Relaxed structures from a DFT study of EtSH adsorbed on bare Co(0001)

They can include metastable forms and reference structures, such as a clean host or a free molecule. Learned potentials proposed many of the starting structures, and made any amorphous part.

A slab (C2Co64H6S, net moment 115.2 μB), relaxed in r2SCAN+rVV10 with the first 32 atoms held:
73
Lattice="9.8533 0 0 -4.9267 8.5332 0 0 0 27" pbc="T T F"
Co 0 1.422 5
Co 2.463 1.422 5
Co 4.927 1.422 5
Co 7.39 1.422 5
Co -1.232 3.555 5
Co 1.232 3.555 5
Co 3.695 3.555 5
Co 6.158 3.555 5
Co -2.463 5.689 5
Co 0 5.689 5
Co 2.463 5.689 5
Co 4.927 5.689 5
Co -3.695 7.822 5
Co -1.232 7.822 5
Co 1.232 7.822 5
Co 3.695 7.822 5
Co 1.232 0.711 7.001
Co 3.695 0.711 7.001
Co 6.158 0.711 7.001
Co 8.622 0.711 7.001
Co 0 2.844 7.001
Co 2.463 2.844 7.001
Co 4.927 2.844 7.001
Co 7.39 2.844 7.001
Co -1.232 4.978 7.001
Co 1.232 4.978 7.001
Co 3.695 4.978 7.001
Co 6.158 4.978 7.001
Co -2.463 7.111 7.001
Co 0 7.111 7.001
Co 2.463 7.111 7.001
Co 4.927 7.111 7.001
Co -1.279 3.577 9.049
Co -0.033 1.44 9.074
Co 2.405 1.445 9.075
Co 4.881 1.444 9.054
Co 7.347 1.446 9.063
Co 1.187 3.584 9.059
Co 3.652 3.578 9.053
Co 6.116 3.579 9.062
Co -2.507 5.723 9.072
Co -0.042 5.711 9.06
Co 2.419 5.713 9.06
Co 4.887 5.712 9.051
Co -1.282 7.834 9.073
Co 1.188 7.848 9.055
Co 3.653 7.848 9.053
Co -3.724 7.854 9.117
Co 3.678 0.743 10.959
Co 6.12 0.729 10.987
Co 8.573 0.734 10.983
Co -0.04 2.867 10.977
Co 2.428 2.879 10.981
Co 4.887 2.865 10.987
Co 7.357 2.868 10.989
Co -1.27 4.995 10.977
Co 1.193 4.998 10.988
Co 3.656 4.994 10.982
Co 6.118 4.987 10.984
Co -0.025 7.126 10.979
Co 2.422 7.13 10.983
Co 4.847 7.105 10.971
Co 1.175 0.768 11.113
Co -2.478 7.099 11.107
S -3.123 8.179 12.903
H 3.659 0.883 13.635
H -4.003 7.596 13.763
H -0.627 7.027 14.02
C 3.001 0.203 14.184
C -1.174 7.574 14.792
H 2.425 0.781 14.91
H -1.847 6.878 15.295
H -0.455 7.945 15.526

A slab (C2Co64H6S, net moment 115.2 μB), relaxed in r2SCAN+rVV10 with the first 32 atoms held:
73
Lattice="9.8533 0 0 -4.9267 8.5332 0 0 0 27" pbc="T T F"
Co 0 1.422 5
Co 2.463 1.422 5
Co 4.927 1.422 5
Co 7.39 1.422 5
Co -1.232 3.555 5
Co 1.232 3.555 5
Co 3.695 3.555 5
Co 6.158 3.555 5
Co -2.463 5.689 5
Co 0 5.689 5
Co 2.463 5.689 5
Co 4.927 5.689 5
Co -3.695 7.822 5
Co -1.232 7.822 5
Co 1.232 7.822 5
Co 3.695 7.822 5
Co 1.232 0.711 7.001
Co 3.695 0.711 7.001
Co 6.158 0.711 7.001
Co 8.622 0.711 7.001
Co 0 2.844 7.001
Co 2.463 2.844 7.001
Co 4.927 2.844 7.001
Co 7.39 2.844 7.001
Co -1.232 4.978 7.001
Co 1.232 4.978 7.001
Co 3.695 4.978 7.001
Co 6.158 4.978 7.001
Co -2.463 7.111 7.001
Co 0 7.111 7.001
Co 2.463 7.111 7.001
Co 4.927 7.111 7.001
Co 4.888 5.715 9.049
Co -0.029 1.441 9.074
Co 2.424 1.433 9.129
Co 4.875 1.441 9.076
Co 7.349 1.452 9.05
Co -1.274 3.58 9.061
Co 1.191 3.577 9.052
Co 3.655 3.577 9.051
Co 6.119 3.579 9.06
Co -2.504 5.717 9.054
Co -0.045 5.714 9.051
Co 2.421 5.715 9.056
Co 1.193 7.848 9.059
Co 3.65 7.847 9.058
Co -3.743 7.863 9.075
Co -1.266 7.863 9.076
Co 6.127 0.735 10.98
Co 8.586 0.734 10.98
Co -0.042 2.87 10.978
Co 2.428 2.917 10.983
Co 4.898 2.87 10.978
Co 7.355 2.86 10.99
Co -1.266 4.998 10.987
Co 1.192 5.007 10.972
Co 3.666 5.008 10.97
Co 6.122 4.999 10.986
Co -2.499 7.104 10.954
Co -0.021 7.122 10.978
Co 2.429 7.134 10.986
Co 4.878 7.123 10.979
Co 1.161 0.729 11.124
Co 3.699 0.726 11.126
S 2.426 0.525 12.914
H 1.901 3.41 13.494
H -2.536 7.873 13.577
H 3.636 3.167 13.759
C 2.645 3.003 14.189
C 2.395 1.547 14.47
H 1.411 1.368 14.905
H 3.166 1.108 15.105
H 2.574 3.578 15.116

A slab (C2Co64H6S, net moment 115.1 μB), relaxed in r2SCAN+rVV10 with the first 32 atoms held:
73
Lattice="9.8533 0 0 -4.9267 8.5332 0 0 0 27" pbc="T T F"
Co 0 1.422 5
Co 2.463 1.422 5
Co 4.927 1.422 5
Co 7.39 1.422 5
Co -1.232 3.555 5
Co 1.232 3.555 5
Co 3.695 3.555 5
Co 6.158 3.555 5
Co -2.463 5.689 5
Co 0 5.689 5
Co 2.463 5.689 5
Co 4.927 5.689 5
Co -3.695 7.822 5
Co -1.232 7.822 5
Co 1.232 7.822 5
Co 3.695 7.822 5
Co 1.232 0.711 7.001
Co 3.695 0.711 7.001
Co 6.158 0.711 7.001
Co 8.622 0.711 7.001
Co 0 2.844 7.001
Co 2.463 2.844 7.001
Co 4.927 2.844 7.001
Co 7.39 2.844 7.001
Co -1.232 4.978 7.001
Co 1.232 4.978 7.001
Co 3.695 4.978 7.001
Co 6.158 4.978 7.001
Co -2.463 7.111 7.001
Co 0 7.111 7.001
Co 2.463 7.111 7.001
Co 4.927 7.111 7.001
Co 4.88 1.44 9.049
Co -0.036 1.449 9.057
Co 2.421 1.446 9.059
Co 7.35 1.447 9.053
Co -1.268 3.578 9.064
Co 1.2 3.587 9.073
Co 3.656 3.58 9.051
Co 6.121 3.577 9.056
Co -2.496 5.71 9.058
Co -0.026 5.707 9.07
Co 2.429 5.711 9.121
Co 4.885 5.709 9.063
Co -3.738 7.842 9.061
Co -1.271 7.84 9.056
Co 1.196 7.839 9.055
Co 3.651 7.84 9.067
Co 1.186 0.735 10.981
Co 3.658 0.728 10.98
Co 6.121 0.748 10.968
Co 8.593 0.744 10.971
Co 2.443 2.839 10.977
Co 4.91 2.848 10.969
Co -0.032 2.86 11.009
Co 7.353 2.86 10.985
Co 3.72 4.932 11.047
Co -1.27 5 11.007
Co 6.141 4.994 10.969
Co -2.5 7.12 10.98
Co -0.054 7.15 10.972
Co 4.901 7.134 10.981
Co 1.176 4.986 11.102
Co 2.396 7.202 11.058
H -0.087 4.265 12.026
S 2.589 5.741 12.722
H 1.713 3.019 13.689
H 3.324 3.361 14.338
C 1.988 5.06 14.339
H 0.926 5.301 14.381
C 2.261 3.579 14.452
H 2.522 5.638 15.094
H 1.936 3.221 15.433

A slab (C2Co64H6S, net moment 115.3 μB), relaxed in r2SCAN+rVV10 with the first 32 atoms held:
73
Lattice="9.8533 0 0 -4.9267 8.5332 0 0 0 27" pbc="T T F"
Co 0 1.422 5
Co 2.463 1.422 5
Co 4.927 1.422 5
Co 7.39 1.422 5
Co -1.232 3.555 5
Co 1.232 3.555 5
Co 3.695 3.555 5
Co 6.158 3.555 5
Co -2.463 5.689 5
Co 0 5.689 5
Co 2.463 5.689 5
Co 4.927 5.689 5
Co -3.695 7.822 5
Co -1.232 7.822 5
Co 1.232 7.822 5
Co 3.695 7.822 5
Co 1.232 0.711 7.001
Co 3.695 0.711 7.001
Co 6.158 0.711 7.001
Co 8.622 0.711 7.001
Co 0 2.844 7.001
Co 2.463 2.844 7.001
Co 4.927 2.844 7.001
Co 7.39 2.844 7.001
Co -1.232 4.978 7.001
Co 1.232 4.978 7.001
Co 3.695 4.978 7.001
Co 6.158 4.978 7.001
Co -2.463 7.111 7.001
Co 0 7.111 7.001
Co 2.463 7.111 7.001
Co 4.927 7.111 7.001
Co 6.118 3.583 9.047
Co -1.278 7.843 9.048
Co 2.417 1.446 9.069
Co 4.886 1.446 9.057
Co 7.356 1.44 9.067
Co -0.037 1.451 9.076
Co -1.262 3.574 9.062
Co 1.19 3.575 9.112
Co 3.65 3.577 9.057
Co -2.502 5.712 9.059
Co -0.036 5.708 9.057
Co 2.421 5.706 9.057
Co 4.884 5.715 9.072
Co -3.734 7.846 9.069
Co 1.193 7.844 9.055
Co 3.661 7.842 9.054
Co 1.207 0.718 11.018
Co 3.665 0.723 10.972
Co 6.126 0.729 10.984
Co 8.573 0.723 11.015
Co 4.907 2.859 10.974
Co 7.343 2.859 10.972
Co -1.281 5.008 10.974
Co 3.674 5.003 10.98
Co 6.122 4.995 10.98
Co 1.202 5.066 11.046
Co -2.481 7.128 10.985
Co -0.035 7.14 10.972
Co 2.42 7.134 10.973
Co 4.887 7.125 11.022
Co 2.497 2.829 11.05
Co -0.105 2.852 11.067
H 9.809 0.006 11.997
S 1.266 3.601 12.674
H 2.941 5.724 13.944
H 3.845 4.205 14.035
C 1.73 4.001 14.416
C 3.026 4.775 14.479
H 0.883 4.562 14.811
H 1.791 3.036 14.92
H 3.276 4.987 15.521

A slab (C2Co64H6S, net moment 103.3 μB), relaxed in rev-vdW-DF2 with the first 32 atoms held:
73
Lattice="9.8918 0 0 -4.9459 8.5665 0 0 0 27.1053" pbc="T T F"
Co 0 1.428 5.019
Co 2.473 1.428 5.019
Co 4.946 1.428 5.019
Co 7.419 1.428 5.019
Co -1.237 3.569 5.019
Co 1.237 3.569 5.019
Co 3.709 3.569 5.019
Co 6.182 3.569 5.019
Co -2.473 5.711 5.019
Co 0 5.711 5.019
Co 2.473 5.711 5.019
Co 4.946 5.711 5.019
Co -3.709 7.853 5.019
Co -1.237 7.853 5.019
Co 1.237 7.853 5.019
Co 3.709 7.853 5.019
Co 1.237 0.714 7.028
Co 3.709 0.714 7.028
Co 6.182 0.714 7.028
Co 8.656 0.714 7.028
Co 0 2.855 7.028
Co 2.473 2.855 7.028
Co 4.946 2.855 7.028
Co 7.419 2.855 7.028
Co -1.237 4.997 7.028
Co 1.237 4.997 7.028
Co 3.709 4.997 7.028
Co 6.182 4.997 7.028
Co -2.473 7.139 7.028
Co 0 7.139 7.028
Co 2.473 7.139 7.028
Co 4.946 7.139 7.028
Co 0.017 1.419 9.077
Co 2.469 1.421 9.073
Co 4.958 1.425 9.058
Co 7.43 1.425 9.07
Co -1.23 3.562 9.065
Co 1.244 3.566 9.066
Co 3.717 3.564 9.062
Co 6.193 3.566 9.068
Co -2.462 5.716 9.07
Co 0.01 5.704 9.066
Co 2.482 5.707 9.066
Co 4.957 5.703 9.06
Co -1.234 7.838 9.07
Co 1.245 7.848 9.063
Co -3.689 7.855 9.096
Co 3.717 7.853 9.062
Co 3.748 0.729 10.974
Co 6.191 0.711 11.012
Co 8.646 0.71 11.01
Co 0.004 2.861 11.01
Co 2.483 2.865 11.004
Co 4.953 2.857 11.011
Co 7.427 2.854 11.015
Co -1.224 4.99 11.008
Co 1.244 4.995 11.013
Co 3.713 4.99 11.01
Co 6.182 4.984 11.005
Co 0.02 7.132 11.003
Co 2.474 7.135 11.011
Co 4.915 7.116 10.984
Co 1.22 0.739 11.104
Co -2.452 7.104 11.095
S -3.075 8.19 12.891
H 3.741 0.861 13.647
H -3.962 7.599 13.76
H -0.57 7.024 14.035
C 3.071 0.177 14.193
C -1.132 7.574 14.806
H 2.485 0.76 14.919
H -1.819 6.871 15.301
H -0.417 7.941 15.558

A slab (C2Co64H6S, net moment 105.5 μB), relaxed in vdW-DF2 with the first 32 atoms held:
73
Lattice="10.2031 0 0 -5.1016 8.8362 0 0 0 27.9585" pbc="T T F"
Co 0 1.472 5.178
Co 2.55 1.472 5.178
Co 5.102 1.472 5.178
Co 7.652 1.472 5.178
Co -1.276 3.681 5.178
Co 1.276 3.681 5.178
Co 3.826 3.681 5.178
Co 6.377 3.681 5.178
Co -2.55 5.891 5.178
Co 0 5.891 5.178
Co 2.55 5.891 5.178
Co 5.102 5.891 5.178
Co -3.826 8.1 5.178
Co -1.276 8.1 5.178
Co 1.276 8.1 5.178
Co 3.826 8.1 5.178
Co 1.276 0.736 7.249
Co 3.826 0.736 7.249
Co 6.377 0.736 7.249
Co 8.928 0.736 7.249
Co 0 2.945 7.249
Co 2.55 2.945 7.249
Co 5.102 2.945 7.249
Co 7.652 2.945 7.249
Co -1.276 5.155 7.249
Co 1.276 5.155 7.249
Co 3.826 5.155 7.249
Co 6.377 5.155 7.249
Co -2.55 7.363 7.249
Co 0 7.363 7.249
Co 2.55 7.363 7.249
Co 5.102 7.363 7.249
Co 5.122 1.471 9.34
Co -1.265 3.673 9.35
Co 3.838 3.673 9.349
Co 5.117 5.878 9.343
Co 1.287 8.095 9.348
Co 3.836 8.1 9.345
Co 0.026 1.46 9.376
Co 2.548 1.462 9.366
Co 7.669 1.47 9.358
Co 1.287 3.677 9.356
Co 6.394 3.677 9.356
Co -2.535 5.9 9.368
Co 0.015 5.881 9.354
Co 2.563 5.885 9.354
Co -3.8 8.1 9.401
Co -1.274 8.08 9.365
Co 3.885 0.759 11.306
Co 2.565 2.952 11.348
Co 6.378 5.139 11.347
Co 5.055 7.329 11.315
Co 0.025 7.356 11.345
Co 6.393 0.732 11.356
Co 8.921 0.73 11.354
Co 5.115 2.947 11.355
Co 7.667 2.944 11.361
Co 0.007 2.95 11.357
Co -1.26 5.145 11.353
Co 1.285 5.15 11.359
Co 3.83 5.142 11.354
Co 2.55 7.358 11.356
Co 1.263 0.758 11.467
Co -2.526 7.329 11.47
S -3.156 8.402 13.436
H 3.854 0.738 14.277
H -4.023 7.741 14.257
H -0.59 7.151 14.512
C 3.197 0.026 14.778
C -1.145 7.647 15.311
H 2.628 0.546 15.549
H -1.821 6.92 15.766
H -0.43 7.971 16.074

A slab (C2Co64H6S, net moment 103.4 μB), relaxed in rev-vdW-DF2 with the first 32 atoms held:
73
Lattice="9.8918 0 0 -4.9459 8.5665 0 0 0 27.1053" pbc="T T F"
Co 0 1.428 5.019
Co 2.473 1.428 5.019
Co 4.946 1.428 5.019
Co 7.419 1.428 5.019
Co -1.237 3.569 5.019
Co 1.237 3.569 5.019
Co 3.709 3.569 5.019
Co 6.182 3.569 5.019
Co -2.473 5.711 5.019
Co 0 5.711 5.019
Co 2.473 5.711 5.019
Co 4.946 5.711 5.019
Co -3.709 7.853 5.019
Co -1.237 7.853 5.019
Co 1.237 7.853 5.019
Co 3.709 7.853 5.019
Co 1.237 0.714 7.028
Co 3.709 0.714 7.028
Co 6.182 0.714 7.028
Co 8.656 0.714 7.028
Co 0 2.855 7.028
Co 2.473 2.855 7.028
Co 4.946 2.855 7.028
Co 7.419 2.855 7.028
Co -1.237 4.997 7.028
Co 1.237 4.997 7.028
Co 3.709 4.997 7.028
Co 6.182 4.997 7.028
Co -2.473 7.139 7.028
Co 0 7.139 7.028
Co 2.473 7.139 7.028
Co 4.946 7.139 7.028
Co 0.006 1.432 9.081
Co 2.474 1.427 9.067
Co 4.951 1.425 9.065
Co 7.426 1.423 9.07
Co -1.226 3.565 9.066
Co 1.241 3.565 9.09
Co 3.711 3.565 9.065
Co 6.189 3.567 9.061
Co -2.468 5.707 9.066
Co 0.007 5.703 9.064
Co 2.475 5.702 9.062
Co 4.951 5.71 9.07
Co -3.706 7.849 9.075
Co -1.232 7.848 9.059
Co 1.242 7.848 9.062
Co 3.717 7.849 9.065
Co 1.252 0.689 11.031
Co 3.721 0.703 11.004
Co 6.186 0.709 11.009
Co 8.642 0.701 11.033
Co 4.964 2.849 11.007
Co 7.411 2.849 11.003
Co -1.256 5.009 11.002
Co 3.733 5.005 11.001
Co 6.187 4.993 11.008
Co -2.459 7.133 11.009
Co 0.001 7.146 11.003
Co 2.473 7.142 10.999
Co 4.947 7.124 11.036
Co -0.063 2.837 11.064
Co 2.546 2.814 11.056
Co 1.241 5.071 11.051
H 4.95 8.536 12.012
S 1.285 3.6 12.638
H 2.905 5.627 14.137
H 3.81 4.092 14.167
C 1.668 3.871 14.437
C 2.964 4.637 14.612
H 0.795 4.408 14.832
H 1.705 2.862 14.872
H 3.168 4.778 15.685

A slab (C2Co64H6S, net moment 105.7 μB), relaxed in vdW-DF2 with the first 32 atoms held:
73
Lattice="10.2031 0 0 -5.1016 8.8362 0 0 0 27.9585" pbc="T T F"
Co 0 1.472 5.178
Co 2.55 1.472 5.178
Co 5.102 1.472 5.178
Co 7.652 1.472 5.178
Co -1.276 3.681 5.178
Co 1.276 3.681 5.178
Co 3.826 3.681 5.178
Co 6.377 3.681 5.178
Co -2.55 5.891 5.178
Co 0 5.891 5.178
Co 2.55 5.891 5.178
Co 5.102 5.891 5.178
Co -3.826 8.1 5.178
Co -1.276 8.1 5.178
Co 1.276 8.1 5.178
Co 3.826 8.1 5.178
Co 1.276 0.736 7.249
Co 3.826 0.736 7.249
Co 6.377 0.736 7.249
Co 8.928 0.736 7.249
Co 0 2.945 7.249
Co 2.55 2.945 7.249
Co 5.102 2.945 7.249
Co 7.652 2.945 7.249
Co -1.276 5.155 7.249
Co 1.276 5.155 7.249
Co 3.826 5.155 7.249
Co 6.377 5.155 7.249
Co -2.55 7.363 7.249
Co 0 7.363 7.249
Co 2.55 7.363 7.249
Co 5.102 7.363 7.249
Co 6.387 3.679 9.344
Co -2.542 5.888 9.348
Co -1.268 8.093 9.341
Co 1.285 8.094 9.348
Co 3.84 8.095 9.35
Co 0.011 1.479 9.376
Co 2.555 1.475 9.365
Co 5.111 1.47 9.353
Co 7.665 1.465 9.361
Co -1.258 3.675 9.355
Co 1.286 3.676 9.401
Co 3.827 3.673 9.357
Co 0.016 5.879 9.358
Co 2.552 5.877 9.353
Co 5.112 5.891 9.355
Co -3.819 8.095 9.361
Co 3.843 0.722 11.346
Co 5.128 2.937 11.35
Co 7.643 2.935 11.345
Co 6.385 5.149 11.349
Co -1.302 5.17 11.338
Co 3.867 5.167 11.331
Co -2.525 7.356 11.349
Co 0.004 7.371 11.346
Co 2.549 7.364 11.336
Co 1.3 0.701 11.376
Co 6.386 0.73 11.355
Co 8.914 0.721 11.386
Co -0.08 2.929 11.415
Co 2.647 2.897 11.434
Co 1.285 5.239 11.426
Co 5.106 7.346 11.387
H 5.11 8.809 12.343
S 1.348 3.715 13.097
H 3.023 5.867 14.517
H 3.941 4.354 14.597
C 1.8 4.111 14.907
C 3.099 4.904 15.025
H 0.939 4.658 15.288
H 1.859 3.136 15.39
H 3.314 5.09 16.082
